Relaxed surfaces of UHf3C4 (Cmmm)

Miller indices refer to the conventional cell with roughly a = 9.4 Å, b = 6.7 Å, c = 3.3 Å. A slab's termination, or an adsorbate's site, needn't be the most stable one. Unless it was free, the lattice is the bulk crystal's, which may come from another functional.

A (021) slab (40 C, 30 Hf and 10 U atoms), relaxed in r2SCAN:
80
Lattice="6.6853 0 0 0.0433 13.3705 0 0 0 24.9382" pbc="T T F"
U 0.075 0.073 7.573
U 0.096 6.758 7.573
C 1.753 1.747 7.791
C 5.091 1.728 7.756
Hf 3.398 3.386 7.844
C 1.745 5.084 7.757
C 1.775 8.433 7.791
C 5.113 8.414 7.756
Hf 3.42 10.072 7.844
C 1.767 11.769 7.757
Hf 3.384 0.1 7.909
Hf 0.111 3.382 7.907
C 5.09 5.071 7.853
Hf 3.405 6.785 7.909
Hf 0.133 10.067 7.907
C 5.111 11.756 7.853
C 0.068 0.068 10.063
C 3.413 0.072 10.091
Hf 1.73 1.723 10.128
Hf 5.12 1.717 10.136
C 0.084 3.412 10.09
C 3.406 3.394 10.053
Hf 1.733 5.113 10.136
U 5.101 5.084 10.125
C 0.09 6.753 10.063
C 3.435 6.757 10.091
Hf 1.751 8.408 10.128
Hf 5.142 8.402 10.136
C 0.105 10.098 10.09
C 3.427 10.08 10.053
Hf 1.755 11.798 10.136
U 5.123 11.769 10.125
C 1.749 1.744 12.429
C 1.771 8.429 12.429
Hf 0.092 0.091 12.469
Hf 3.434 0.091 12.469
C 5.105 1.768 12.469
Hf 0.102 3.434 12.469
U 3.445 3.434 12.469
C 1.785 5.099 12.469
C 5.141 5.124 12.51
Hf 0.113 6.777 12.469
Hf 3.456 6.777 12.469
C 5.126 8.454 12.469
Hf 0.124 10.119 12.469
U 3.467 10.119 12.469
C 1.807 11.785 12.469
C 5.162 11.809 12.51
C 3.455 0.11 14.848
U 1.789 1.784 14.814
Hf 5.157 1.755 14.802
C 0.121 3.455 14.848
Hf 5.16 5.145 14.81
Hf 1.77 5.151 14.802
C 3.477 6.796 14.848
Hf 5.179 8.44 14.802
U 1.811 8.469 14.814
C 0.143 10.141 14.848
Hf 1.792 11.836 14.802
Hf 5.182 11.83 14.81
C 0.115 0.115 14.875
C 3.484 3.473 14.885
C 0.137 6.8 14.875
C 3.506 10.159 14.885
Hf 3.485 0.083 17.029
Hf 0.093 3.486 17.031
Hf 3.506 6.768 17.029
Hf 0.115 10.171 17.031
C 1.8 1.797 17.085
Hf 3.492 3.481 17.094
C 5.137 5.12 17.147
C 1.822 8.482 17.085
Hf 3.514 10.167 17.094
C 5.159 11.806 17.147
C 5.145 1.784 17.182
C 1.799 5.139 17.182
C 5.167 8.469 17.182
C 1.821 11.825 17.182
U 0.108 0.11 17.365
U 0.13 6.795 17.365

A (100) slab (24 C, 18 Hf and 6 U atoms), relaxed in r2SCAN with the first 16 atoms held:
48
Lattice="3.3328 0 0 0 13.453 0 0 0 27.2411" pbc="T T F"
C 0 3.363 12.43
C 0 10.09 12.43
C 0 0 12.474
Hf 1.666 1.682 12.452
Hf 1.666 5.045 12.452
C 0 6.726 12.474
Hf 1.666 8.408 12.452
Hf 1.666 11.771 12.452
U 0 0 14.812
C 1.666 1.716 14.812
Hf 0 3.363 14.812
C 1.666 5.01 14.812
U 0 6.726 14.812
C 1.666 8.443 14.812
Hf 0 10.09 14.812
C 1.666 11.737 14.812
C 0 6.725 7.742
C 0 13.452 7.742
Hf 1.666 1.615 7.832
Hf 1.666 5.11 7.832
Hf 1.666 8.342 7.832
Hf 1.666 11.837 7.832
C 0 3.362 7.852
C 0 10.088 7.852
Hf 0 0 10.136
C 1.666 1.633 10.066
U 0 3.362 10.099
C 1.666 5.093 10.066
Hf 0 6.726 10.136
C 1.666 8.359 10.066
U 0 10.089 10.099
C 1.666 11.819 10.066
Hf 1.666 1.734 17.15
Hf 1.666 4.999 17.149
Hf 1.666 8.461 17.15
Hf 1.666 11.725 17.149
C 0 0.002 17.159
C 0 3.364 17.241
C 0 6.728 17.159
C 0 10.09 17.241
Hf 0 0.002 19.338
Hf 0 6.728 19.338
C 1.666 1.639 19.452
C 1.666 5.095 19.453
C 1.666 8.366 19.452
C 1.666 11.821 19.453
U 0 3.367 19.643
U 0 10.094 19.643

A (021) slab (32 C, 24 Hf and 8 U atoms), relaxed in RPBE:
64
Lattice="6.7297 0 0 0.0541 13.4595 0 0 0 22.6064" pbc="T T F"
U 0.056 0.056 7.601
U 0.083 6.786 7.601
C 5.132 1.694 7.719
C 1.714 5.126 7.719
C 5.159 8.423 7.719
C 1.741 11.856 7.719
C 1.725 1.718 7.762
Hf 3.395 3.382 7.843
C 5.14 5.12 7.809
C 1.752 8.448 7.762
Hf 3.422 10.111 7.843
C 5.167 11.85 7.809
Hf 3.385 0.077 7.907
Hf 0.09 3.385 7.907
Hf 3.412 6.807 7.907
Hf 0.117 10.115 7.907
C 0.049 0.049 10.071
C 3.417 0.05 10.114
Hf 5.132 1.709 10.139
C 0.064 3.417 10.114
C 3.411 3.397 10.058
Hf 1.729 5.125 10.139
U 5.115 5.095 10.126
C 0.076 6.779 10.071
C 3.444 6.78 10.114
Hf 5.159 8.439 10.139
C 0.091 10.147 10.114
C 3.438 10.127 10.058
U 5.142 11.825 10.126
Hf 1.756 11.855 10.139
Hf 1.727 1.721 10.154
Hf 1.754 8.45 10.154
Hf 0.081 0.081 12.453
Hf 3.406 0.092 12.468
C 1.759 1.752 12.535
C 5.12 1.751 12.492
Hf 0.105 3.406 12.468
U 3.45 3.436 12.48
C 1.771 5.114 12.492
C 5.154 5.134 12.548
Hf 0.108 6.811 12.453
Hf 3.433 6.822 12.468
C 1.786 8.482 12.535
C 5.147 8.481 12.492
Hf 0.132 10.136 12.468
U 3.477 10.166 12.48
C 1.798 11.843 12.492
C 5.181 11.864 12.548
Hf 5.152 1.725 14.699
Hf 1.745 5.146 14.699
Hf 5.179 8.454 14.699
Hf 1.772 11.876 14.699
C 0.083 0.083 14.844
C 3.424 3.411 14.797
Hf 5.17 5.15 14.764
C 0.11 6.813 14.844
C 3.451 10.141 14.797
Hf 5.197 11.879 14.764
C 3.405 0.108 14.888
C 0.121 3.405 14.888
C 3.432 6.838 14.888
C 0.148 10.135 14.888
U 1.752 1.745 15.005
U 1.779 8.475 15.005

A (021) slab with N added as an adsorbate (32 C, 24 Hf, 1 N and 8 U atoms), relaxed in RPBE with the first 32 atoms held:
65
Lattice="6.7297 0 0 0.0541 13.4595 0 0 0 22.6064" pbc="T T F"
U 0.056 0.056 6.351
U 0.083 6.786 6.351
C 1.725 1.718 6.512
C 5.132 1.694 6.469
C 1.714 5.126 6.469
C 1.752 8.448 6.512
C 5.159 8.423 6.469
C 1.741 11.856 6.469
Hf 3.395 3.382 6.593
C 5.14 5.12 6.559
Hf 3.422 10.111 6.593
C 5.167 11.85 6.559
Hf 3.385 0.077 6.657
Hf 0.09 3.385 6.657
Hf 3.412 6.807 6.657
Hf 0.117 10.115 6.657
C 0.049 0.049 8.821
C 3.411 3.397 8.808
C 0.076 6.779 8.821
C 3.438 10.127 8.808
C 3.417 0.05 8.864
Hf 1.727 1.721 8.904
Hf 5.132 1.709 8.889
C 0.064 3.417 8.864
Hf 1.729 5.125 8.889
U 5.115 5.095 8.876
C 3.444 6.78 8.864
Hf 5.159 8.439 8.889
Hf 1.754 8.45 8.904
C 0.091 10.147 8.864
U 5.142 11.825 8.876
Hf 1.756 11.855 8.889
Hf 0.08 0.078 11.201
Hf 3.394 0.09 11.218
C 5.12 1.74 11.238
Hf 0.111 3.404 11.22
Hf 0.119 6.809 11.205
Hf 3.43 6.823 11.22
C 5.149 8.485 11.242
Hf 0.133 10.136 11.215
U 3.475 10.167 11.226
C 1.794 11.845 11.245
C 1.755 1.751 11.278
U 3.44 3.433 11.258
C 1.778 5.109 11.253
C 5.164 5.149 11.292
C 1.787 8.479 11.288
C 5.176 11.859 11.292
Hf 5.155 1.688 13.434
Hf 5.182 8.464 13.448
C 3.476 3.504 13.515
Hf 1.737 5.114 13.514
Hf 5.2 5.188 13.501
C 3.449 10.141 13.538
Hf 1.765 11.884 13.452
Hf 5.187 11.876 13.515
C 0.055 0.07 13.59
C 3.399 0.092 13.633
C 0.061 3.409 13.593
C 0.121 6.82 13.589
C 3.432 6.87 13.633
C 0.148 10.13 13.64
U 1.738 1.775 13.794
U 1.785 8.475 13.758
N 2.913 3.44 14.756
